Relaxed structures: C2/c V2Se9(110) on Pm-3m BaSnO3(100)

1 cell of V2Se9(110) on 4 of BaSnO3(100), with [1-10] along [010]; the film is strained by +4.5% and −2.4% in the plane and −1.0% along its normal. The learned potential PET-MAD placed the film on the substrate, for up to three pairs of terminations. DFT then relaxed up to 6 Å on each side of the interface, with the rest of the substrate held and the rest of the film rigid, and the same atoms of each slab alone.

The interface (20 Ba, 60 O, 54 Se, 20 Sn and 12 V atoms), relaxed in r2SCAN+rVV10:
166
Lattice="8.2465 0 0 0 8.2465 0 0 0 60.48" pbc="T T F"
O 2.059 2.06 7.9
O 6.182 2.06 7.9
O 2.059 6.183 7.9
O 6.182 6.183 7.9
Ba 0.001 4.122 8.024
Ba 4.125 4.122 8.024
Ba 0.001 8.245 8.024
Ba 4.125 8.245 8.024
Sn 2.061 2.059 9.939
Sn 6.184 2.059 9.939
Sn 2.061 6.183 9.939
Sn 6.184 6.183 9.939
O 0 2.06 9.96
O 4.123 2.06 9.96
O 2.062 4.122 9.96
O 6.185 4.122 9.96
O 0 6.183 9.96
O 4.123 6.183 9.96
O 2.062 8.245 9.96
O 6.185 8.245 9.96
O 2.061 2.062 12.01
O 6.184 2.062 12.01
Ba 4.121 4.12 12.039
Ba 8.244 4.12 12.039
O 2.061 6.185 12.01
O 6.184 6.185 12.01
Ba 4.121 8.244 12.039
Ba 8.244 8.244 12.039
O 2.062 0 14.073
O 6.185 0 14.073
O 0 2.062 14.073
Sn 2.062 2.062 14.073
O 4.123 2.062 14.073
Sn 6.185 2.062 14.073
O 2.062 4.123 14.073
O 6.185 4.123 14.073
O 0 6.185 14.073
Sn 2.062 6.185 14.073
O 4.123 6.185 14.073
Sn 6.185 6.185 14.073
Ba 0 0 16.135
Ba 4.123 0 16.135
O 2.062 2.062 16.135
O 6.185 2.062 16.135
Ba 0 4.123 16.135
Ba 4.123 4.123 16.135
O 2.062 6.185 16.135
O 6.185 6.185 16.135
O 2.062 0 18.196
O 6.185 0 18.196
O 0 2.062 18.196
Sn 2.062 2.062 18.196
O 4.123 2.062 18.196
Sn 6.185 2.062 18.196
O 2.062 4.123 18.196
O 6.185 4.123 18.196
O 0 6.185 18.196
Sn 2.062 6.185 18.196
O 4.123 6.185 18.196
Sn 6.185 6.185 18.196
Ba 0 0 20.258
Ba 4.123 0 20.258
O 2.062 2.062 20.258
O 6.185 2.062 20.258
Ba 0 4.123 20.258
Ba 4.123 4.123 20.258
O 2.062 6.185 20.258
O 6.185 6.185 20.258
O 6.192 0.003 22.328
Sn 2.048 2.06 22.299
O 4.119 2.064 22.336
Sn 6.188 2.07 22.309
O 8.239 2.066 22.284
O 2.049 4.128 22.328
O 6.187 4.132 22.308
Sn 2.07 6.186 22.326
O 4.119 6.189 22.25
Sn 6.168 6.188 22.327
O 2.046 8.24 22.302
O 8.242 6.186 22.428
O 1.997 2.025 24.341
Ba 4.121 0.061 24.358
Ba 8.23 0.051 24.387
O 6.22 2.104 24.373
Ba 4.119 4.072 24.368
Ba 8.232 4.084 24.403
O 2.254 6.194 24.422
O 5.98 6.184 24.414
O 4.11 2.069 26.323
O 2.098 4.091 26.319
O 0.003 6.205 26.251
O 6.092 8.238 26.3
Sn 2.054 2.044 26.384
Sn 6.153 2.072 26.441
O 8.219 2.057 26.444
O 6.081 4.209 26.4
Sn 1.954 6.19 26.441
Sn 6.308 6.227 26.444
O 2.15 8.232 26.395
O 5.617 6.393 28.383
Se 2.483 5.436 28.912
Se 5.622 3.34 29.151
V 4.848 5.904 29.792
Se 2.938 7.39 30.045
Se 4.379 2.267 30.854
Se 7.158 5.642 30.957
Se 7.687 1.143 31.127
Se 0.709 3.086 31.164
Se 5.572 7.173 31.736
V 6.503 3.246 31.767
Se 4.17 4.423 31.886
Se 2.447 0.914 33.297
Se 1.504 6.758 33.27
V 0.136 2.085 33.394
Se 5.922 2.175 33.98
Se 7.08 4.152 34.029
Se 7.912 7.861 34.224
Se 2.161 3.308 34.319
Se 4.288 6.853 35.399
V 1.945 7.893 35.485
Se 0.944 2.085 35.918
Se 1.157 5.747 36.532
Se 3.97 0.538 36.618
Se 4.183 4.201 37.243
V 3.182 6.642 37.667
Se 0.838 7.678 37.752
Se 2.975 2.954 38.824
Se 5.458 6.637 38.974
Se 6.328 2.001 39.09
Se 7.454 3.996 39.185
V 5.004 4.102 39.75
Se 2.688 5.312 39.86
Se 3.591 7.727 39.895
Se 0.058 7.483 41.213
Se 0.977 1.636 41.255
V 6.913 2.857 41.375
Se 4.462 2.957 41.943
Se 5.578 4.954 42.041
Se 6.446 0.316 42.15
Se 0.686 4.007 42.313
Se 2.818 7.515 43.364
V 0.475 0.308 43.451
Se 7.72 2.746 43.883
Se 7.933 6.409 44.498
Se 2.5 1.2 44.583
Se 2.713 4.863 45.208
V 1.712 7.304 45.633
Se 7.614 0.093 45.718
Se 1.504 3.615 46.789
Se 3.988 7.298 46.94
Se 4.849 2.717 47.131
Se 5.946 4.732 47.079
V 3.508 4.813 47.709
Se 1.208 6.032 47.811
Se 2.15 0.138 47.906
Se 7.872 2.418 48.905
V 5.46 3.715 49.332
Se 6.273 7.654 49.778
Se 2.951 3.68 49.879
Se 4.068 5.692 49.995
Se 7.466 5.117 50.203
Se 4.912 1.279 50.455
V 7.323 1.394 50.844
Se 0.904 8.12 51.335
Se 6.357 3.691 51.703
Se 0.704 1.788 52.59

The strained slab of C2/c V2Se9(110) alone (54 Se and 12 V atoms), relaxed in r2SCAN+rVV10:
66
Lattice="8.2465 0 0 0 8.2465 0 0 0 38.4" pbc="T T F"
Se 3.023 5.101 7.213
Se 5.571 3.301 8.035
Se 2.731 7.013 8.458
V 4.618 5.559 8.942
Se 7.027 5.699 9.332
Se 4.423 1.874 9.52
Se 7.808 1.328 9.756
Se 0.69 3.339 9.936
Se 5.609 7.591 9.937
V 6.376 3.305 10.402
Se 4.06 4.557 10.897
Se 2.449 0.957 11.946
Se 1.512 6.811 11.858
V 0.161 2.176 12.063
Se 5.955 2.233 12.627
Se 7.055 4.255 12.666
Se 7.886 7.895 12.77
Se 2.176 3.35 13.031
Se 4.241 6.86 14.02
V 1.898 7.899 14.107
Se 0.896 2.092 14.539
Se 3.922 0.545 15.239
Se 1.109 5.754 15.154
Se 4.136 4.208 15.864
V 3.135 6.649 16.289
Se 0.79 7.685 16.374
Se 2.927 2.96 17.445
Se 5.41 6.644 17.596
Se 6.28 2.008 17.712
Se 7.406 4.003 17.807
V 4.956 4.109 18.372
Se 2.64 5.319 18.482
Se 3.543 7.734 18.517
Se 0.01 7.49 19.835
Se 0.929 1.643 19.877
V 6.865 2.864 19.997
Se 4.414 2.964 20.564
Se 5.53 4.961 20.663
Se 6.398 0.322 20.772
Se 0.638 4.014 20.935
Se 2.77 7.521 21.986
V 0.427 0.315 22.073
Se 7.672 2.753 22.505
Se 7.885 6.416 23.119
Se 2.452 1.206 23.205
Se 2.665 4.87 23.83
Se 7.566 0.1 24.339
V 1.664 7.311 24.255
Se 1.456 3.622 25.411
Se 3.94 7.305 25.562
Se 5.899 4.739 25.701
Se 4.801 2.724 25.753
V 3.46 4.819 26.331
Se 1.16 6.039 26.432
Se 2.102 0.145 26.527
Se 7.824 2.425 27.527
V 5.412 3.722 27.954
Se 6.225 7.661 28.399
Se 2.903 3.687 28.5
Se 4.02 5.699 28.616
Se 7.419 5.124 28.825
Se 4.864 1.286 29.076
V 7.275 1.401 29.465
Se 0.856 8.127 29.956
Se 6.309 3.697 30.325
Se 0.656 1.795 31.211

The interface (20 Ba, 60 O, 54 Se, 20 Sn and 12 V atoms), relaxed in r2SCAN+rVV10:
166
Lattice="8.2465 0 0 0 8.2465 0 0 0 57.6" pbc="T T F"
Sn 2.06 2.06 6.631
O 4.122 2.059 6.612
Sn 6.183 2.06 6.631
O 8.245 2.059 6.612
O 2.064 4.122 6.612
O 6.187 4.122 6.612
Sn 2.06 6.184 6.631
O 4.122 6.182 6.612
Sn 6.183 6.184 6.631
O 8.245 6.182 6.612
O 2.064 8.245 6.612
O 6.187 8.245 6.612
Ba 4.122 4.12 8.604
Ba 8.245 4.12 8.604
Ba 4.122 8.243 8.604
Ba 8.245 8.243 8.604
O 2.062 2.061 8.657
O 6.185 2.061 8.657
O 2.062 6.184 8.657
O 6.185 6.184 8.657
O 0.001 2.061 10.713
Sn 2.062 2.06 10.719
O 4.124 2.061 10.713
Sn 6.186 2.06 10.719
O 2.064 4.122 10.714
O 6.187 4.122 10.714
O 0.001 6.184 10.713
Sn 2.062 6.183 10.719
O 4.124 6.184 10.713
Sn 6.186 6.183 10.719
O 2.064 8.245 10.714
O 6.187 8.245 10.714
Ba 0 0 12.774
Ba 4.123 0 12.774
O 2.062 2.062 12.774
O 6.185 2.062 12.774
Ba 0 4.123 12.774
Ba 4.123 4.123 12.774
O 2.062 6.185 12.774
O 6.185 6.185 12.774
O 2.062 0 14.835
O 6.185 0 14.835
O 0 2.062 14.835
Sn 2.062 2.062 14.835
O 4.123 2.062 14.835
Sn 6.185 2.062 14.835
O 2.062 4.123 14.835
O 6.185 4.123 14.835
O 0 6.185 14.835
Sn 2.062 6.185 14.835
O 4.123 6.185 14.835
Sn 6.185 6.185 14.835
Ba 0 0 16.897
Ba 4.123 0 16.897
O 2.062 2.062 16.897
O 6.185 2.062 16.897
Ba 0 4.123 16.897
Ba 4.123 4.123 16.897
O 2.062 6.185 16.897
O 6.185 6.185 16.897
O 2.062 0 18.959
O 6.185 0 18.959
O 0 2.062 18.959
Sn 2.062 2.062 18.959
O 4.123 2.062 18.959
Sn 6.185 2.062 18.959
O 2.062 4.123 18.959
O 6.185 4.123 18.959
O 0 6.185 18.959
Sn 2.062 6.185 18.959
O 4.123 6.185 18.959
Sn 6.185 6.185 18.959
Ba 0.009 0.007 21.005
Ba 4.116 0.006 21
O 6.193 2.042 21.04
O 2.051 2.072 21.004
Ba 0.009 4.115 20.993
Ba 4.117 4.116 21.007
O 2.092 6.173 21.041
O 6.16 6.21 21.005
O 4.123 2.065 23.025
Sn 6.19 6.189 23.036
O 2.08 8.242 23.021
Sn 2.071 2.048 23.058
O 8.242 2.033 23.054
Sn 6.167 2.053 23.114
O 2.063 4.122 23.062
O 6.18 4.164 23.104
Sn 2.069 6.19 23.117
O 8.215 6.186 23.089
O 4.176 6.172 23.226
O 6.174 8.206 23.207
Ba 0.003 4.013 24.968
Ba 0.091 0.075 25.133
O 2.111 2.037 25.081
O 6.139 2.127 25.113
Ba 4.001 4.035 25.142
O 2.057 6.238 25.112
Ba 4.046 0.057 25.168
O 6.435 6.158 25.387
Se 6.187 6.082 27.212
Se 1.091 4.758 27.801
Se 6.24 8.231 28.13
V 0.015 6.877 28.613
Se 2.466 7.029 28.796
Se 1.038 0.836 28.928
Se 8.005 3.186 29.051
Se 3.25 2.677 29.431
Se 4.33 4.705 29.739
V 1.796 4.672 30.136
Se 7.819 6.066 30.685
Se 5.084 8.086 31.595
Se 6.048 2.253 31.676
V 3.757 3.469 31.795
Se 1.297 3.563 32.318
Se 2.446 5.559 32.418
Se 3.2 0.945 32.457
Se 5.795 4.62 32.75
Se 7.829 8.153 33.746
V 5.486 0.946 33.833
Se 4.484 3.384 34.265
Se 4.697 7.047 34.88
Se 7.511 1.838 34.965
Se 7.724 5.501 35.59
V 6.723 7.942 36.015
Se 4.378 0.731 36.1
Se 6.515 4.253 37.171
Se 0.752 7.936 37.322
Se 1.622 3.3 37.438
Se 2.747 5.295 37.532
V 0.298 5.402 38.098
Se 7.131 0.78 38.243
Se 6.229 6.611 38.208
Se 3.598 0.536 39.561
Se 4.517 2.936 39.603
V 2.207 4.157 39.722
Se 8.002 4.257 40.29
Se 0.872 6.254 40.389
Se 1.739 1.615 40.498
Se 4.226 5.307 40.661
Se 6.358 0.568 41.712
V 4.015 1.607 41.799
Se 3.014 4.046 42.231
Se 3.227 7.709 42.845
Se 6.04 2.499 42.931
Se 6.253 6.163 43.556
V 5.252 0.357 43.981
Se 2.908 1.392 44.065
Se 5.045 4.915 45.137
Se 7.528 0.351 45.288
Se 1.24 6.032 45.426
Se 0.142 4.016 45.479
V 7.048 6.112 46.057
Se 4.749 7.332 46.158
Se 5.69 1.438 46.253
Se 3.166 3.718 47.253
V 0.754 5.015 47.68
Se 1.567 0.707 48.125
Se 6.492 4.98 48.226
Se 7.608 6.992 48.342
Se 2.76 6.417 48.55
Se 0.205 2.579 48.802
V 2.617 2.694 49.192
Se 4.444 1.173 49.682
Se 1.651 4.99 50.051
Se 4.245 3.088 50.937
